Relaxed structures: I-4 ZnAl2Te4(100) on Imma Zn2SnO4(001) [spinel (100)]

1 cell of ZnAl2Te4(100) on 2 of Zn2SnO4(001), with [010] along [010]; the film is strained by +3.8% and +1.1% in the plane and −2.3% along its normal. The learned potential PET-MAD placed the film on the substrate, for up to three pairs of terminations. DFT then relaxed up to 6 Å on each side of the interface, with the rest of the substrate held and the rest of the film rigid, and the same atoms of each slab alone.

The interface (12 Al, 96 O, 24 Sn, 24 Te and 54 Zn atoms), relaxed in r2SCAN+rVV10:
210
Lattice="0 6.236 0 -11.9688 0 0 0 0 60.48" pbc="T T F"
Zn -8.99 4.676 7.776
Zn -3.006 4.676 7.776
O -5.989 0.123 8.026
O -0.004 0.123 8.026
O -5.986 2.992 8.026
O -0.002 2.992 8.026
O -8.98 0.202 8.215
O -2.995 0.202 8.215
Zn -10.66 1.557 8.168
Zn -7.3 1.558 8.162
Zn -4.675 1.557 8.168
Zn -1.316 1.558 8.162
O -8.98 2.913 8.214
O -2.995 2.913 8.214
Zn -5.988 4.676 8.891
Zn -0.003 4.676 8.891
Sn -8.977 0.018 10.325
Sn -2.993 0.018 10.325
O -10.362 1.558 10.327
O -7.593 1.558 10.328
O -4.377 1.558 10.327
O -1.608 1.558 10.328
Sn -8.977 3.098 10.324
Sn -2.992 3.098 10.324
O -10.338 4.675 10.251
O -7.616 4.677 10.254
O -4.354 4.675 10.251
O -1.631 4.677 10.254
Zn -5.984 1.558 11.526
Zn 0.001 1.558 11.526
O -8.977 3.232 12.358
O -2.993 3.232 12.358
O -8.977 6.123 12.358
O -2.993 6.123 12.358
Zn -10.473 4.677 12.452
Zn -7.481 4.677 12.452
Zn -4.488 4.677 12.452
Zn -1.496 4.677 12.452
O -5.984 3.224 12.579
O 0 3.224 12.579
O -5.984 6.13 12.579
O 0 6.13 12.579
Zn -8.977 1.559 13.395
Zn -2.992 1.559 13.395
Sn -5.984 0 14.617
Sn 0 0 14.617
O -10.57 1.559 14.623
O -7.384 1.559 14.623
O -4.585 1.559 14.623
O -1.399 1.559 14.623
Sn -5.984 3.118 14.617
Sn 0 3.118 14.617
O -10.57 4.677 14.611
O -7.384 4.677 14.611
O -4.585 4.677 14.611
O -1.399 4.677 14.611
Zn -8.977 4.677 15.839
Zn -2.992 4.677 15.839
O -5.984 0.106 16.655
O 0 0.106 16.655
O -5.984 3.013 16.655
O 0 3.013 16.655
Zn -10.473 1.559 16.782
Zn -7.481 1.559 16.782
Zn -4.488 1.559 16.782
Zn -1.496 1.559 16.782
O -8.977 0.106 16.909
O -2.992 0.106 16.909
O -8.977 3.013 16.909
O -2.992 3.013 16.909
Zn -5.984 4.677 17.725
Zn 0 4.677 17.725
Sn -8.977 0 18.947
Sn -2.992 0 18.947
O -10.376 1.559 18.941
O -7.577 1.559 18.941
O -4.391 1.559 18.941
O -1.593 1.559 18.941
Sn -8.977 3.118 18.947
Sn -2.992 3.118 18.947
O -10.376 4.677 18.952
O -7.577 4.677 18.952
O -4.391 4.677 18.952
O -1.593 4.677 18.952
Zn -5.984 1.559 20.169
Zn 0 1.559 20.169
O -8.977 3.224 20.985
O -2.992 3.224 20.985
O -8.977 6.13 20.985
O -2.992 6.13 20.985
Zn -10.473 4.677 21.112
Zn -7.481 4.677 21.112
Zn -4.488 4.677 21.112
Zn -1.496 4.677 21.112
O -5.984 3.224 21.238
O 0 3.224 21.238
O -5.984 6.13 21.238
O 0 6.13 21.238
Zn -8.977 1.559 22.055
Zn -2.992 1.559 22.055
Sn -5.984 0 23.277
Sn 0 0 23.277
O -10.57 1.559 23.282
O -7.384 1.559 23.282
O -4.585 1.559 23.282
O -1.399 1.559 23.282
Sn -5.984 3.118 23.277
Sn 0 3.118 23.277
O -10.57 4.677 23.271
O -7.384 4.677 23.271
O -4.585 4.677 23.271
O -1.399 4.677 23.271
Zn -8.977 4.677 24.498
Zn -2.992 4.677 24.498
O -5.984 0.106 25.315
O 0 0.106 25.315
O -5.984 3.013 25.315
O 0 3.013 25.315
Zn -10.473 1.559 25.441
Zn -7.481 1.559 25.441
Zn -4.488 1.559 25.441
Zn -1.496 1.559 25.441
O -8.977 0.106 25.568
O -2.992 0.106 25.568
O -8.977 3.013 25.568
O -2.992 3.013 25.568
Zn -5.984 4.677 26.385
Zn 0 4.677 26.385
Sn -2.998 0 27.605
O -10.364 1.556 27.573
O -7.59 1.566 27.575
O -4.377 1.566 27.576
O -1.603 1.557 27.572
Sn -8.981 3.12 27.602
Sn -2.987 3.12 27.602
O -10.369 4.68 27.612
O -7.584 4.67 27.616
O -4.381 4.673 27.614
O -1.599 4.68 27.613
Sn -8.968 6.234 27.606
Zn 0 1.558 28.736
Zn -5.985 1.591 28.755
O -8.989 3.203 29.649
O -2.975 3.204 29.652
O -8.982 6.144 29.65
O -5.98 6.137 29.741
O -2.981 6.149 29.652
O -5.972 3.217 29.846
O -0.002 3.223 29.79
Zn -10.44 4.682 29.775
Zn -7.501 4.653 29.79
Zn -4.465 4.664 29.779
Zn -1.524 4.682 29.772
O -0.003 6.136 29.799
Zn -8.968 1.556 30.777
Zn -2.998 1.559 30.778
Sn -5.989 0.032 31.735
Sn -11.964 0.009 31.797
Sn -11.964 3.112 31.786
O -7.324 1.567 31.91
Sn -5.964 3.145 31.881
O -7.3 4.713 31.92
O -4.645 4.727 31.902
O -10.627 1.561 31.998
O -4.622 1.554 31.981
O -1.339 1.563 31.992
O -10.65 4.678 31.954
O -1.315 4.679 31.986
Te -3.153 6.017 34.609
Te -6.373 2.678 34.845
Al -4.527 1.403 36.094
Al -2.133 4.959 36.642
Zn -7.05 4.252 36.707
Te -0.005 6.136 37.629
Te -9.164 2.965 37.69
Te -3.147 2.926 37.837
Te -5.914 6.191 37.933
Zn -1.509 1.419 39.274
Al -7.619 1.457 39.252
Al -10.566 4.56 39.254
Te -6.004 3.046 40.637
Te -3.16 6.05 40.652
Te -0.014 2.968 40.81
Te -9.149 6.187 40.788
Al -4.578 1.443 42.185
Zn -7.562 4.566 42.193
Al -1.601 4.563 42.192
Te -9.144 2.932 43.587
Te -0.02 6.164 43.573
Te -3.165 3.069 43.723
Te -5.999 6.086 43.745
Al -7.585 1.445 45.127
Zn -1.577 1.448 45.128
Al -10.562 4.561 45.12
Te -6.004 3.046 46.508
Te -3.16 6.05 46.522
Te -0.014 2.968 46.68
Te -9.149 6.187 46.658
Zn -7.518 4.573 48.045
Al -4.561 1.459 48.052
Al -1.624 4.561 48.061
Te -9.166 3.047 49.444
Te -11.946 6.063 49.437
Te -3.155 3.059 49.626
Te -5.973 6.095 49.653
Al -8.087 1.037 50.612
Zn -1.038 1.855 50.676
Al -10.63 4.518 51.209
Te -9.074 6.083 52.59
Te -0.101 3.039 52.684

The strained slab of I-4 ZnAl2Te4(100) alone (12 Al, 24 Te and 6 Zn atoms), relaxed in r2SCAN+rVV10:
42
Lattice="0 6.236 0 -11.9688 0 0 0 0 32" pbc="T T F"
Te -9.27 0.232 6.97
Te -6.257 3.433 7.071
Al -7.824 4.996 8.438
Zn -10.187 1.441 8.97
Al -5.293 2.231 9.044
Te -0.345 0.223 10.02
Te -3.165 3.409 9.991
Te -6.35 0.211 10.206
Te -9.136 3.462 10.22
Al -1.751 1.819 11.591
Zn -4.694 4.937 11.615
Al -10.789 4.955 11.591
Te -9.178 0.316 12.976
Te -6.333 3.32 12.991
Te -3.188 0.239 13.149
Te -0.354 3.458 13.126
Zn -10.735 1.836 14.532
Al -4.774 1.834 14.531
Al -7.752 4.949 14.524
Te -0.349 0.202 15.926
Te -3.194 3.434 15.912
Te -6.338 0.34 16.061
Te -9.172 3.357 16.084
Al -1.767 1.831 17.459
Al -10.759 4.952 17.466
Zn -4.751 4.954 17.467
Te -9.178 0.316 18.847
Te -6.333 3.32 18.861
Te -3.188 0.239 19.019
Te -0.354 3.458 18.997
Zn -10.692 1.844 20.383
Al -4.798 1.832 20.4
Al -7.734 4.965 20.391
Te -0.371 0.318 21.783
Te -3.151 3.333 21.776
Te -6.329 0.329 21.965
Te -9.147 3.366 21.992
Al -11.26 4.543 22.95
Zn -4.212 5.362 23.015
Al -1.835 1.789 23.547
Te -0.279 3.353 24.929
Te -3.274 0.309 25.023

The interface (12 Al, 96 O, 24 Sn, 24 Te and 54 Zn atoms), relaxed in r2SCAN+rVV10:
210
Lattice="0 6.236 0 -11.9688 0 0 0 0 57.6" pbc="T T F"
O -10.633 4.676 6.901
O -7.325 4.676 6.897
O -4.649 4.676 6.901
O -1.34 4.676 6.897
O -10.653 1.557 6.963
O -7.306 1.557 6.962
O -4.669 1.557 6.963
O -1.321 1.557 6.962
Sn -5.986 3.121 7.11
Sn -0.002 3.121 7.11
Sn -5.986 6.23 7.109
Sn -0.002 6.23 7.109
Zn -8.977 4.674 8.078
Zn -2.993 4.674 8.078
O -5.989 0.104 9.116
O -0.005 0.104 9.116
Zn -10.449 1.557 9.109
Zn -7.514 1.558 9.104
Zn -4.465 1.557 9.109
Zn -1.53 1.558 9.104
O -5.988 3.012 9.117
O -0.004 3.012 9.117
O -8.98 0.082 9.231
O -2.996 0.082 9.231
O -8.981 3.032 9.232
O -2.996 3.032 9.232
Zn -5.985 4.676 10.142
Zn -0.001 4.676 10.142
O -10.368 1.558 11.276
O -7.586 1.558 11.278
O -4.384 1.558 11.276
O -1.602 1.558 11.278
Sn -8.976 3.117 11.282
Sn -2.992 3.117 11.282
O -10.366 4.675 11.322
O -7.588 4.677 11.322
O -4.382 4.675 11.322
O -1.604 4.677 11.322
Sn -8.977 6.235 11.282
Sn -2.993 6.235 11.282
Zn -5.984 1.559 12.506
Zn 0 1.559 12.506
O -8.977 3.224 13.322
O -2.992 3.224 13.322
O -8.977 6.13 13.322
O -2.992 6.13 13.322
Zn -10.473 4.677 13.449
Zn -7.481 4.677 13.449
Zn -4.488 4.677 13.449
Zn -1.496 4.677 13.449
O -5.984 3.224 13.576
O 0 3.224 13.576
O -5.984 6.13 13.576
O 0 6.13 13.576
Zn -8.977 1.559 14.392
Zn -2.992 1.559 14.392
Sn -5.984 0 15.614
Sn 0 0 15.614
O -10.57 1.559 15.619
O -7.384 1.559 15.619
O -4.585 1.559 15.619
O -1.399 1.559 15.619
Sn -5.984 3.118 15.614
Sn 0 3.118 15.614
O -10.57 4.677 15.608
O -7.384 4.677 15.608
O -4.585 4.677 15.608
O -1.399 4.677 15.608
Zn -8.977 4.677 16.836
Zn -2.992 4.677 16.836
O -5.984 0.106 17.652
O 0 0.106 17.652
O -5.984 3.013 17.652
O 0 3.013 17.652
Zn -10.473 1.559 17.779
Zn -7.481 1.559 17.779
Zn -4.488 1.559 17.779
Zn -1.496 1.559 17.779
O -8.977 0.106 17.905
O -2.992 0.106 17.905
O -8.977 3.013 17.905
O -2.992 3.013 17.905
Zn -5.984 4.677 18.722
Zn 0 4.677 18.722
Sn -8.977 0 19.944
Sn -2.992 0 19.944
O -10.376 1.559 19.938
O -7.577 1.559 19.938
O -4.391 1.559 19.938
O -1.593 1.559 19.938
Sn -8.977 3.118 19.944
Sn -2.992 3.118 19.944
O -10.376 4.677 19.949
O -7.577 4.677 19.949
O -4.391 4.677 19.949
O -1.593 4.677 19.949
Zn -5.984 1.559 21.165
Zn 0 1.559 21.165
O -8.977 3.224 21.982
O -2.992 3.224 21.982
O -8.977 6.13 21.982
O -2.992 6.13 21.982
Zn -10.473 4.677 22.108
Zn -7.481 4.677 22.108
Zn -4.488 4.677 22.108
Zn -1.496 4.677 22.108
O -5.984 3.224 22.235
O 0 3.224 22.235
O -5.984 6.13 22.235
O 0 6.13 22.235
Zn -8.977 1.559 23.051
Zn -2.992 1.559 23.051
Sn -5.984 0 24.273
Sn 0 0 24.273
O -10.57 1.559 24.279
O -7.384 1.559 24.279
O -4.585 1.559 24.279
O -1.399 1.559 24.279
Sn -5.984 3.118 24.273
Sn 0 3.118 24.273
O -10.57 4.677 24.268
O -7.384 4.677 24.268
O -4.585 4.677 24.268
O -1.399 4.677 24.268
Zn -8.977 4.677 25.495
Zn -2.992 4.677 25.495
O -5.974 0.114 26.309
O -0.008 0.114 26.311
O -5.969 3.01 26.306
O -0.016 3.017 26.305
Zn -10.494 1.586 26.434
Zn -7.466 1.576 26.417
Zn -4.473 1.561 26.439
O -8.967 0.132 26.491
Zn -1.503 1.571 26.461
O -8.96 3.008 26.533
O -3.001 0.104 26.584
O -3.013 3.021 26.6
Zn -5.946 4.676 27.349
Zn -0.032 4.678 27.378
O -10.357 4.664 28.517
Sn -9.002 6.234 28.493
O -10.345 1.58 28.585
O -7.562 1.565 28.593
O -1.629 1.577 28.631
Sn -8.969 3.124 28.564
Sn -3.006 3.124 28.649
O -7.558 4.669 28.55
O -4.409 4.685 28.648
O -1.617 4.667 28.604
Sn -2.972 6.235 28.622
O -4.401 1.548 28.659
Zn -6.002 1.37 29.826
Zn -0.042 1.577 30.013
O -8.918 6.105 30.487
O -8.947 3.303 30.633
Zn -7.373 4.81 30.611
O -3.101 3.268 30.715
Zn -10.644 4.664 30.668
O -2.962 6.104 30.68
Zn -4.53 4.748 30.784
Zn -1.32 4.704 30.761
O -11.931 6.115 30.841
O -0.009 3.256 30.898
O -5.948 6.068 31.004
O -6.05 3.187 31.073
Zn -9.121 1.574 31.397
Zn -3.229 1.532 31.648
Te -6.651 2.745 32.923
Te -9.724 6.151 33.298
Al -4.313 1.655 33.903
Al -7.588 4.995 34.195
Zn -10.29 1.552 35.15
Te -5.986 0.282 35.602
Te -3.116 3.42 35.616
Te -0.458 0.236 35.803
Te -8.98 3.512 36.058
Zn -4.657 4.879 37.232
Al -1.827 1.892 37.301
Al -10.795 4.984 37.305
Te -9.161 0.324 38.666
Te -6.316 3.328 38.681
Te -3.171 0.246 38.839
Te -0.337 3.465 38.816
Zn -10.719 1.844 40.222
Al -4.758 1.841 40.221
Al -7.735 4.957 40.214
Te -0.332 0.21 41.616
Te -3.177 3.442 41.602
Te -6.322 0.347 41.752
Te -9.155 3.364 41.774
Al -1.75 1.839 43.149
Al -10.742 4.959 43.156
Zn -4.734 4.962 43.157
Te -9.161 0.324 44.537
Te -6.316 3.328 44.551
Te -3.171 0.246 44.709
Te -0.337 3.465 44.687
Al -4.781 1.839 46.09
Zn -10.675 1.851 46.073
Al -7.718 4.973 46.081
Te -0.354 0.325 47.473
Te -3.134 3.341 47.466
Te -6.312 0.337 47.655
Te -9.13 3.373 47.682
Al -11.244 4.551 48.64
Zn -4.195 5.369 48.705
Al -1.819 1.796 49.237
Te -0.262 3.361 50.619
Te -3.257 0.317 50.713
